Relaxed structures from a DFT study of amorphous Ir45Ta55

They can include metastable forms and reference structures, such as a clean host or a free molecule. Learned potentials proposed many of the starting structures, and made any amorphous part.

A host's cell (Ir45Ta55), relaxed in r2SCAN with forces of up to 0.21 eV/Å left:
100
Lattice="11.7076 0.1298 0.325 0.1276 11.9783 -0.3581 0.3286 -0.3598 11.9622" pbc="T T T"
Ir 8.865 11.97 -0.068
Ta 10.767 9.678 0.012
Ta 1.424 1.621 0.389
Ta 4.213 6.861 0.534
Ir 3.865 9.666 0.59
Ta 10.19 2.466 0.731
Ta 6.258 11.297 0.747
Ta 11.563 6.574 0.796
Ta 8.802 7.476 0.77
Ir 5.035 3.739 1.082
Ir 11.42 11.856 1.17
Ir 9.483 5.004 1.466
Ir 0.395 3.906 1.575
Ta 1.431 9.124 1.666
Ta 4.297 1.305 1.761
Ta 7.238 2.22 1.81
Ta 6.12 8.454 1.77
Ir 1.934 6.419 1.888
Ta 6.877 5.481 1.958
Ir 2.165 11.812 2.11
Ir 10.474 8.621 2.408
Ta 8.439 10.205 2.45
Ir 4.315 5.568 2.83
Ta 9.28 0.788 3.049
Ta 2.589 3.638 3.005
Ta 4.308 10.649 3.046
Ta 0.292 1.605 3.052
Ir 3.744 8.152 3.088
Ta 9.819 3.449 3.487
Ir 7.882 7.655 3.502
Ta 5.654 3.457 3.842
Ta 10.262 6.285 3.751
Ta 11.273 10.93 3.816
Ir 0.618 7.873 3.888
Ta 6.3 0.445 4.027
Ir 3.657 1.618 4.272
Ir 2.06 10.014 4.332
Ir 7.839 5.064 4.474
Ir 0.332 3.893 4.569
Ta 2.391 6.175 4.661
Ta 5.642 6.649 4.655
Ir 7.926 2.337 4.85
Ta 6.752 9.552 4.949
Ir 9.78 8.851 5.084
Ir 8.724 11.52 5.058
Ta 1.567 0.463 5.358
Ir 4.588 11.33 5.465
Ta 10.512 1.44 5.828
Ta 4.052 8.755 5.841
Ta 3.475 3.987 5.888
Ta 11.534 6.361 6.131
Ir 5.496 1.996 6.225
Ta 9.574 4.165 6.343
Ir 1.522 8.305 6.362
Ta 8.443 6.785 6.468
Ta 11.47 10.537 6.622
Ta 6.395 4.371 6.692
Ir 4.434 6.249 6.976
Ir 2.393 10.77 7.026
Ta 0.849 3.453 7.055
Ir 6.78 11.581 7.079
Ir 3.085 1.629 7.196
Ta 8.65 9.703 7.252
Ta 7.919 1.927 7.39
Ir 6.269 8.598 7.529
Ir 0.445 0.832 7.78
Ta 1.911 6.15 7.811
Ir 10.628 8.19 7.763
Ir 9.551 0.119 8.29
Ta 4.681 10.588 8.284
Ir 10.696 5.49 8.403
Ir 10.281 2.77 8.522
Ir 3.396 8.346 8.563
Ir 6.419 6.241 8.745
Ta 0.93 9.334 8.849
Ta 5.376 1.496 8.907
Ta 3.221 3.599 8.901
Ta 8.136 4.441 8.928
Ta 2.442 0.458 9.496
Ta 8.579 7.504 9.484
Ir 9.843 9.921 9.693
Ta 7.309 10.95 9.659
Ir 3.94 5.977 9.766
Ir 1.144 5.127 10.068
Ta 0.508 2.591 10.2
Ir 11.159 7.382 10.31
Ta 8.747 1.663 10.391
Ta 5.516 8.579 10.438
Ta 5.665 4.05 10.451
Ta 11.321 0.006 10.623
Ir 4.668 11.38 10.733
Ta 10.146 4.729 10.814
Ta 2.123 7.625 10.867
Ir 3.849 2.081 11.129
Ta 2.142 10.437 11.231
Ir 6.418 1.289 11.435
Ir 6.982 6.416 11.424
Ir 8.091 9.125 11.577
Ir 7.905 3.655 11.773
Ta 2.802 4.31 11.88

A host's cell (Ir45Ta55), relaxed in r2SCAN with forces of up to 0.21 eV/Å left:
100
Lattice="11.9287 0.1536 0.0631 0.1543 11.9629 -0.0994 0.0635 -0.0999 11.8183" pbc="T T T"
Ta 8.844 4.346 0.021
Ir 4.923 5.494 -0.012
Ta 11.339 7.76 0.018
Ir 10.775 10.32 0.157
Ir 7.119 2.337 0.352
Ta 11.52 0.887 0.57
Ta 4.412 1.576 0.843
Ir 9.086 6.85 0.837
Ta 4.867 10.171 0.926
Ta 1.626 2.512 1.005
Ir 6.306 7.787 1.112
Ta 8.193 9.688 1.084
Ir 1.255 5.324 1.176
Ta 3.584 7.362 1.201
Ir 10.976 3.453 1.258
Ir 6.902 11.906 1.591
Ir 2.621 11.905 1.66
Ir 1.13 7.977 1.831
Ta 6.544 4.783 1.917
Ta 3.608 4.342 1.959
Ta 0.537 10.451 2.143
Ta 8.784 2.175 2.231
Ir 9.857 11.717 2.397
Ir 10.355 8.83 2.502
Ir 8.999 4.854 2.788
Ir 5.749 2.401 2.884
Ta 11.175 6.319 2.858
Ir 3.205 9.432 2.876
Ir 0.155 1.234 3.113
Ta 8.116 7.477 3.13
Ir 6.325 9.598 3.372
Ta 4.855 11.78 3.445
Ta 0.671 3.821 3.462
Ta 5.129 7.033 3.457
Ta 3.006 2.121 3.575
Ta 2.361 6.431 3.719
Ir 7.366 0.381 4.19
Ta 0.453 8.473 4.442
Ta 2.201 11.514 4.411
Ta 8.984 10.111 4.496
Ir 7.788 2.996 4.59
Ta 4.973 4.338 4.557
Ir 11.589 11.12 4.68
Ir 7.23 5.645 4.775
Ta 9.875 1.313 4.972
Ta 9.731 4.55 5.249
Ir 10.004 7.675 5.156
Ta 4.043 9.027 5.336
Ir 2.452 4.478 5.409
Ta 6.798 8.028 5.629
Ta 5.3 1.751 5.717
Ir 11.744 3.002 5.817
Ta 11.959 5.96 5.817
Ta 6.532 10.96 5.963
Ir 2.501 1.889 6.07
Ir 1.603 9.871 6.308
Ir 2.039 7.175 6.371
Ir 3.909 11.376 6.47
Ir 7.773 1.429 6.843
Ta 4.603 6.444 6.797
Ta 0.473 0.445 6.919
Ta 6.972 4.066 6.896
Ir 10.013 11.531 6.881
Ir 8.516 9.192 7.107
Ta 11.215 9.217 7.237
Ir 4.329 3.673 7.351
Ta 9.276 6.655 7.498
Ta 1.442 3.736 7.841
Ta 10.079 2.128 7.927
Ir 10.854 4.605 7.964
Ta 5.541 9.341 7.979
Ir 5.662 0.293 8.286
Ir 6.822 7.074 8.311
Ta 2.767 8.669 8.399
Ta 3.22 1.284 8.488
Ir 2.893 5.777 8.711
Ta 0.255 6.745 8.708
Ta 8.194 11.259 8.668
Ir 1.783 11.142 8.781
Ir 8.186 4.573 9.131
Ta 7.422 2.187 9.447
Ta 5.493 4.826 9.359
Ta 11.105 11.538 9.394
Ta 0.588 1.839 9.686
Ta 9.442 8.816 9.826
Ir 0.337 9.012 9.79
Ir 4.253 10.544 9.968
Ir 10.019 6.17 10.057
Ir 4.961 2.285 10.158
Ta 4.678 7.886 10.374
Ir 6.976 9.284 10.529
Ir 9.926 2.185 10.57
Ta 2.871 3.778 10.612
Ta 7.393 6.588 10.8
Ta 6.304 11.791 10.78
Ta 11.939 4.595 10.897
Ta 2.076 6.81 10.88
Ir 2.499 0.723 11.02
Ta 8.828 0.036 11.525
Ta 2.252 9.844 11.468

A host's cell (Ir45Ta55), relaxed in r2SCAN with forces of up to 0.23 eV/Å left:
100
Lattice="11.8291 -0.1787 0.047 -0.1796 11.8634 -0.0099 0.0489 -0.0083 11.9735" pbc="T T T"
Ta 11.484 0.923 0.048
Ir 8.134 5.11 0.13
Ta 6.449 9.191 0.07
Ta 9.528 10.522 0.06
Ta 3.694 10.68 0.081
Ta 3.943 3.409 0.283
Ir 8.501 7.809 0.289
Ir 11.285 8.23 0.404
Ir 4.043 8.058 0.582
Ir 2.772 1.098 1.007
Ta 8.723 1.644 1.155
Ta 1.637 7.256 1.155
Ta 0.74 10.43 1.204
Ta 10.355 5.964 1.518
Ta 5.43 1.1 1.701
Ir 3.784 5.593 1.915
Ir 11.155 2.716 2.023
Ta 1.225 4.653 1.961
Ta 6.229 3.95 2.059
Ir 5.212 10.05 2.217
Ta 7.632 11.075 2.357
Ir 8.849 3.946 2.507
Ir 7.751 6.544 2.525
Ta 9.671 8.94 2.553
Ta 10.49 -0.087 2.66
Ta 1.16 1.073 3.032
Ta 5.377 7.392 2.966
Ta 3.392 3.015 3.067
Ta 2.943 8.961 3.211
Ta 0.104 7.609 3.389
Ir 3.407 11.693 3.452
Ir 7.618 1.623 3.56
Ir 0.76 10.339 3.718
Ir 11.006 4.982 3.99
Ir 7.388 9.037 3.967
Ta 2.284 5.974 4.132
Ir 1.047 3.328 4.226
Ir 4.851 4.875 4.369
Ta 10.132 2.343 4.497
Ta 9.279 6.864 4.602
Ta 5.287 2.214 4.696
Ta 7.621 4.348 4.667
Ta 5.673 11.134 4.824
Ta 8.737 11.491 5.006
Ir 6.663 6.71 5.236
Ir 11.602 0.235 5.392
Ta 10.814 9.294 5.409
Ir 2.564 1.47 5.505
Ir 1.516 8.396 5.555
Ta 4.073 7.409 5.711
Ta 2.623 10.734 5.878
Ta 7.516 1.984 6.264
Ta 3.357 4.009 6.32
Ir 9.585 4.099 6.346
Ta 11.443 6.251 6.38
Ta 7.635 9.058 6.548
Ta 0.412 3.32 6.689
Ta 5.958 4.426 7.043
Ir 2.08 6.098 6.999
Ir 4.876 10.065 7.106
Ta 4.667 1.07 7.292
Ir 9.803 10.682 7.253
Ir 7.223 11.553 7.27
Ta 8.237 6.144 7.375
Ta 9.911 1.464 7.473
Ir 9.894 7.924 7.644
Ta 0.85 0.422 7.69
Ir 5.871 7.462 7.685
Ir 2.881 8.441 7.941
Ta 0.445 9.518 8.035
Ir 2.495 2.33 8.135
Ir 10.92 4.674 8.661
Ir 6.623 1.959 8.809
Ta 4.016 6.154 8.897
Ta 8.518 3.687 8.98
Ir 0.423 7.144 8.977
Ta 3.006 10.87 9.013
Ta 1.604 4.494 9.25
Ir 11.651 2.212 9.479
Ta 4.565 3.477 9.495
Ir 8.343 10.466 9.465
Ta 5.853 11.014 9.505
Ir 6.773 5.535 9.555
Ir 10.724 11.526 9.622
Ta 7.551 8.11 9.656
Ir 4.788 8.742 9.932
Ir 10.43 8.878 10.057
Ta 8.952 1.18 10.35
Ta 9.754 6.355 10.293
Ta 2.247 1.339 10.456
Ta 2.113 8.318 10.517
Ir 1.048 10.703 10.586
Ir 4.79 1.076 10.813
Ir 3.038 5.63 11.243
Ta 6.782 2.939 11.404
Ir 0.264 5.837 11.351
Ta 10.262 3.586 11.461
Ir 1.221 3.335 11.733
Ta 5.652 5.99 11.809
Ir 7.108 -0.098 11.869

A host's cell (Ir45Ta55), relaxed in r2SCAN with forces of up to 0.19 eV/Å left:
100
Lattice="11.7852 0.1401 -0.0388 0.136 12.0175 -0.0466 -0.0385 -0.0461 11.847" pbc="T T T"
Ta 6.871 6.612 -0.03
Ta 4.866 1.863 0.075
Ir 2.386 10.077 0.09
Ta 11.524 11.271 0.138
Ta 9.227 1.491 0.286
Ta 11.383 6.056 0.36
Ta 0.3 3.1 0.602
Ta 8.754 4.191 0.747
Ta 4.871 9.064 0.759
Ir 2.028 5.083 0.934
Ta 2.198 0.539 0.999
Ir 4.328 6.594 1.056
Ta 6.92 11.426 1.098
Ir 7.793 8.892 1.31
Ta 1.907 7.87 1.557
Ir 7.074 2.053 1.828
Ta 5.613 4.29 1.817
Ta 10.838 8.825 2.035
Ir 11.275 1.283 2.125
Ir 3.305 2.896 2.168
Ir 4.631 0.43 2.37
Ir 10.422 3.878 2.557
Ta 9.339 6.54 2.587
Ir 0.636 10.683 2.591
Ta 9.543 11.469 2.579
Ta 6.399 7.047 2.805
Ir 0.339 6.049 2.987
Ta 3.178 10.369 2.953
Ir 5.809 9.898 3.115
Ir 7.843 4.546 3.303
Ta 3.078 5.609 3.318
Ta 1.029 3.549 3.439
Ir 3.934 8.004 3.546
Ir 6.933 0.141 3.789
Ta 8.418 9.136 3.818
Ta 2.393 1.07 3.88
Ta 8.778 2.07 3.918
Ta 5.379 2.396 4.156
Ta 1.523 8.168 4.377
Ir 5.503 5.047 4.548
Ir 10.71 7.58 4.614
Ta 11.024 10.162 4.72
Ta 11.426 0.983 4.775
Ir 4.654 11.773 5.007
Ir 3.158 3.702 5.158
Ta 10.31 4.514 5.178
Ir 5.927 7.967 5.243
Ir 1.679 10.955 5.206
Ta 8.208 6.633 5.286
Ir 9.069 11.734 5.46
Ta 1.021 5.561 5.846
Ta 6.747 10.363 5.813
Ir 0.838 2.714 5.95
Ta 7.559 3.781 5.894
Ta 3.744 6.451 6.056
Ta 3.833 9.527 6.138
Ta 6.671 1.209 6.417
Ir 9.144 9.032 6.516
Ta 3.207 1.24 6.732
Ta 9.699 1.998 6.872
Ir 6.407 5.998 6.981
Ir 10.411 6.59 6.96
Ta 4.933 3.659 7.06
Ta 0.203 8.575 7.072
Ir 11.072 11.278 7.259
Ir 2.272 10.949 7.721
Ir 11.531 4.234 7.824
Ir 8.836 4.623 7.924
Ir 2.511 7.964 7.889
Ta 5.877 8.541 7.886
Ta 0.427 1.144 8.134
Ta 8.36 11.218 8.077
Ta 5.402 11.407 8.26
Ta 2.293 3.42 8.366
Ir 3.702 5.592 8.58
Ta 8.345 7.458 8.591
Ta 7.673 2.387 8.804
Ir 4.955 1.967 9.045
Ir 10.105 9.414 9.184
Ta 6.363 5.119 9.276
Ta 11.211 6.669 9.333
Ta 0.74 10.171 9.539
Ir 9.687 0.817 9.567
Ta 3.731 9.573 9.607
Ta 2.762 0.519 9.77
Ta 10.4 3.441 10.024
Ir 1.204 4.886 10.186
Ir 5.059 7.386 10.249
Ta 6.872 9.554 10.347
Ir 6.996 0.393 10.426
Ir 8.913 5.627 10.488
Ta 2.328 7.174 10.632
Ir 0.285 1.135 10.741
Ta 4.165 4.699 11.039
Ir 2.551 2.707 11.124
Ir 6.731 3.365 11.132
Ir 0.125 8.372 11.313
Ir 4.76 11.332 11.284
Ta 9.358 8.041 11.352
Ir 9.033 10.795 11.559
